Relaxed surfaces of Fe3Pd5 (Cmmm)

Miller indices refer to the conventional cell with roughly a = 7.7 Å, b = 7.8 Å, c = 3.8 Å. A slab's termination, or an adsorbate's site, needn't be the most stable one. Unless it was free, the lattice is the bulk crystal's, which may come from another functional.

A (221) slab (12 Fe and 20 Pd atoms, net moment 46.5 μB), relaxed in r2SCAN:
32
Lattice="5.4328 0 0 0.1255 9.3654 0 0 0 21.0341" pbc="T T F"
Pd 1.351 0.825 7.177
Pd 2.849 3.14 7.168
Pd 4.381 5.417 7.197
Pd 0.233 7.802 7.165
Pd 2.931 7.84 7.186
Fe 0.083 3.127 7.334
Fe 1.59 5.54 7.313
Fe 4.127 0.752 7.388
Fe 4.161 3.87 9.312
Fe 0.193 6.281 9.309
Fe 1.555 8.569 9.282
Pd 2.786 1.566 9.406
Pd 1.414 3.95 9.357
Pd 2.927 6.236 9.422
Pd 0.09 1.551 9.492
Pd 4.336 8.537 9.523
Pd 5.469 4.707 11.542
Pd 1.348 7.086 11.511
Pd 2.631 0.022 11.612
Pd 2.772 4.692 11.628
Pd 4.144 2.308 11.677
Fe 1.397 2.388 11.723
Fe 5.491 9.342 11.725
Fe 4.129 7.054 11.752
Fe 1.432 5.506 13.646
Fe 3.968 0.717 13.721
Fe 0.042 3.131 13.7
Pd 1.177 0.84 13.837
Pd 2.753 7.783 13.848
Pd 2.71 3.118 13.866
Pd 4.207 5.432 13.857
Pd 5.451 7.821 13.869

A (221) slab with H added as an adsorbate (24 Fe, 1 H and 40 Pd atoms, net moment 93.1 μB), relaxed in r2SCAN with the first 32 atoms held:
65
Lattice="-5.3073 9.3654 0 -10.8657 0 0 0 0 21.0341" pbc="T T F"
Pd -9.515 0.825 5.927
Pd -4.082 0.825 5.927
Pd -8.017 3.14 5.918
Pd -2.584 3.14 5.918
Pd -11.917 5.417 5.947
Pd -6.485 5.417 5.947
Pd -13.367 7.84 5.936
Pd -10.632 7.802 5.915
Pd -7.934 7.84 5.936
Pd -5.199 7.802 5.915
Fe -6.739 0.752 6.138
Fe -1.306 0.752 6.138
Fe -10.783 3.127 6.084
Fe -5.35 3.127 6.084
Fe -9.275 5.54 6.063
Fe -3.843 5.54 6.063
Fe -14.744 8.569 8.032
Fe -9.311 8.569 8.032
Fe -12.138 3.87 8.062
Pd -9.452 3.95 8.107
Fe -6.705 3.87 8.062
Pd -4.019 3.95 8.107
Fe -10.673 6.281 8.059
Fe -5.24 6.281 8.059
Pd -10.776 1.551 8.242
Pd -8.079 1.566 8.156
Pd -5.343 1.551 8.242
Pd -2.647 1.566 8.156
Pd -13.371 6.236 8.172
Pd -7.938 6.236 8.172
Pd -11.962 8.537 8.273
Pd -6.529 8.537 8.273
Pd -10.821 4.696 10.299
Pd -5.395 4.695 10.308
Pd -9.519 7.074 10.259
Pd -4.081 7.072 10.258
Pd -8.237 0.011 10.36
Pd -2.803 0.007 10.368
Pd -12.15 2.295 10.427
Pd -6.721 2.298 10.418
Pd -8.092 4.679 10.372
Pd -2.654 4.679 10.37
Fe -9.467 2.376 10.471
Fe -4.035 2.374 10.47
Fe -12.171 7.041 10.494
Fe -6.727 7.047 10.494
Fe -10.805 9.335 10.472
Fe -5.375 9.321 10.475
Fe -10.826 3.121 12.449
Fe -5.389 3.105 12.447
Fe -9.456 5.472 12.415
Fe -3.992 5.489 12.393
Fe -6.894 0.708 12.469
Fe -1.454 0.71 12.469
Pd -9.691 0.825 12.588
Pd -4.252 0.827 12.585
Pd -8.145 3.077 12.608
Pd -2.72 3.104 12.612
Pd -12.1 5.425 12.606
Pd -6.66 5.404 12.628
Pd -13.552 7.77 12.593
Pd -10.866 7.819 12.608
Pd -8.122 7.782 12.61
Pd -5.411 7.804 12.615
H -8.058 6.211 13.497

A (221) slab with H added as an adsorbate (24 Fe, 1 H and 40 Pd atoms, net moment 93 μB), relaxed in r2SCAN with the first 32 atoms held:
65
Lattice="-5.3073 9.3654 0 -10.8657 0 0 0 0 21.0341" pbc="T T F"
Pd -9.515 0.825 5.927
Pd -4.082 0.825 5.927
Pd -8.017 3.14 5.918
Pd -2.584 3.14 5.918
Pd -11.917 5.417 5.947
Pd -6.485 5.417 5.947
Pd -13.367 7.84 5.936
Pd -10.632 7.802 5.915
Pd -7.934 7.84 5.936
Pd -5.199 7.802 5.915
Fe -6.739 0.752 6.138
Fe -1.306 0.752 6.138
Fe -10.783 3.127 6.084
Fe -5.35 3.127 6.084
Fe -9.275 5.54 6.063
Fe -3.843 5.54 6.063
Fe -14.744 8.569 8.032
Fe -9.311 8.569 8.032
Fe -12.138 3.87 8.062
Pd -9.452 3.95 8.107
Fe -6.705 3.87 8.062
Pd -4.019 3.95 8.107
Fe -10.673 6.281 8.059
Fe -5.24 6.281 8.059
Pd -10.776 1.551 8.242
Pd -8.079 1.566 8.156
Pd -5.343 1.551 8.242
Pd -2.647 1.566 8.156
Pd -13.371 6.236 8.172
Pd -7.938 6.236 8.172
Pd -11.962 8.537 8.273
Pd -6.529 8.537 8.273
Pd -4.096 7.086 10.25
Pd -10.84 4.712 10.287
Pd -5.405 4.706 10.302
Pd -9.521 7.077 10.266
Pd -8.241 0.019 10.355
Pd -2.808 0.019 10.357
Pd -12.156 2.31 10.425
Pd -6.73 2.299 10.428
Pd -8.098 4.682 10.369
Pd -2.671 4.689 10.374
Fe -9.468 2.382 10.464
Fe -4.046 2.384 10.469
Fe -12.178 7.045 10.495
Fe -6.744 7.042 10.495
Fe -10.81 9.338 10.472
Fe -5.38 9.346 10.47
Fe -10.824 3.147 12.442
Fe -9.442 5.458 12.439
Fe -4.012 5.511 12.39
Fe -6.905 0.711 12.469
Fe -1.464 0.726 12.471
Fe -5.39 3.124 12.459
Pd -9.693 0.842 12.575
Pd -4.266 0.837 12.581
Pd -8.143 3.096 12.649
Pd -2.73 3.115 12.609
Pd -12.109 5.433 12.603
Pd -6.671 5.433 12.649
Pd -13.554 7.782 12.592
Pd -10.855 7.811 12.607
Pd -8.116 7.808 12.587
Pd -5.419 7.82 12.6
H -8.127 4.707 13.524

A (221) slab with H added as an adsorbate (24 Fe, 1 H and 40 Pd atoms, net moment 92.9 μB), relaxed in r2SCAN with the first 32 atoms held:
65
Lattice="-5.3073 9.3654 0 -10.8657 0 0 0 0 21.0341" pbc="T T F"
Pd -9.515 0.825 5.927
Pd -4.082 0.825 5.927
Pd -8.017 3.14 5.918
Pd -2.584 3.14 5.918
Pd -11.917 5.417 5.947
Pd -6.485 5.417 5.947
Pd -13.367 7.84 5.936
Pd -10.632 7.802 5.915
Pd -7.934 7.84 5.936
Pd -5.199 7.802 5.915
Fe -6.739 0.752 6.138
Fe -1.306 0.752 6.138
Fe -10.783 3.127 6.084
Fe -5.35 3.127 6.084
Fe -9.275 5.54 6.063
Fe -3.843 5.54 6.063
Fe -14.744 8.569 8.032
Fe -9.311 8.569 8.032
Fe -12.138 3.87 8.062
Pd -9.452 3.95 8.107
Fe -6.705 3.87 8.062
Pd -4.019 3.95 8.107
Fe -10.673 6.281 8.059
Fe -5.24 6.281 8.059
Pd -10.776 1.551 8.242
Pd -8.079 1.566 8.156
Pd -5.343 1.551 8.242
Pd -2.647 1.566 8.156
Pd -13.371 6.236 8.172
Pd -7.938 6.236 8.172
Pd -11.962 8.537 8.273
Pd -6.529 8.537 8.273
Pd -10.846 4.699 10.28
Pd -5.428 4.728 10.261
Pd -9.529 7.082 10.254
Pd -4.084 7.074 10.268
Pd -8.228 0.016 10.361
Pd -2.809 0.019 10.353
Pd -12.157 2.298 10.436
Pd -6.703 2.313 10.44
Pd -8.113 4.679 10.368
Pd -2.678 4.68 10.382
Fe -9.466 2.376 10.464
Fe -4.034 2.395 10.473
Fe -12.178 7.04 10.5
Fe -6.749 7.055 10.496
Fe -10.807 9.344 10.474
Fe -5.368 9.333 10.466
Fe -10.81 3.118 12.447
Fe -4.04 5.432 12.438
Fe -9.446 5.503 12.389
Fe -6.89 0.734 12.473
Fe -1.451 0.692 12.464
Fe -5.377 3.192 12.469
Pd -9.683 0.822 12.578
Pd -4.26 0.846 12.571
Pd -8.161 3.112 12.609
Pd -12.074 5.426 12.599
Pd -6.715 5.443 12.587
Pd -13.549 7.768 12.595
Pd -10.856 7.825 12.611
Pd -8.127 7.793 12.594
Pd -5.423 7.797 12.609
Pd -2.656 3.075 12.653
H -4.014 3.916 13.503

A (221) slab (24 Fe and 40 Pd atoms, net moment 92.9 μB), relaxed in r2SCAN with the first 32 atoms held:
64
Lattice="-5.3073 9.3654 0 -10.8657 0 0 0 0 21.0341" pbc="T T F"
Pd -9.515 0.825 5.927
Pd -4.082 0.825 5.927
Pd -8.017 3.14 5.918
Pd -2.584 3.14 5.918
Pd -11.917 5.417 5.947
Pd -6.485 5.417 5.947
Pd -13.367 7.84 5.936
Pd -10.632 7.802 5.915
Pd -7.934 7.84 5.936
Pd -5.199 7.802 5.915
Fe -6.739 0.752 6.138
Fe -1.306 0.752 6.138
Fe -10.783 3.127 6.084
Fe -5.35 3.127 6.084
Fe -9.275 5.54 6.063
Fe -3.843 5.54 6.063
Fe -14.744 8.569 8.032
Fe -9.311 8.569 8.032
Fe -12.138 3.87 8.062
Pd -9.452 3.95 8.107
Fe -6.705 3.87 8.062
Pd -4.019 3.95 8.107
Fe -10.673 6.281 8.059
Fe -5.24 6.281 8.059
Pd -10.776 1.551 8.242
Pd -8.079 1.566 8.156
Pd -5.343 1.551 8.242
Pd -2.647 1.566 8.156
Pd -13.371 6.236 8.172
Pd -7.938 6.236 8.172
Pd -11.962 8.537 8.273
Pd -6.529 8.537 8.273
Pd -10.832 4.699 10.29
Pd -5.398 4.7 10.29
Pd -9.521 7.081 10.258
Pd -4.087 7.079 10.259
Pd -8.238 0.016 10.359
Pd -2.806 0.016 10.359
Pd -12.155 2.298 10.427
Pd -6.723 2.3 10.425
Pd -8.094 4.685 10.374
Pd -2.661 4.685 10.373
Fe -9.469 2.382 10.472
Fe -4.038 2.38 10.469
Fe -12.174 7.046 10.5
Fe -6.739 7.048 10.497
Fe -10.809 9.338 10.473
Fe -5.377 9.331 10.473
Fe -10.83 3.126 12.446
Fe -5.397 3.125 12.447
Fe -9.442 5.495 12.389
Fe -4.006 5.498 12.39
Fe -6.904 0.711 12.47
Fe -1.473 0.71 12.471
Pd -9.699 0.831 12.584
Pd -4.261 0.835 12.586
Pd -8.155 3.107 12.615
Pd -2.729 3.114 12.611
Pd -12.095 5.429 12.606
Pd -6.668 5.425 12.602
Pd -13.554 7.776 12.596
Pd -10.854 7.818 12.618
Pd -8.12 7.775 12.595
Pd -5.426 7.809 12.62
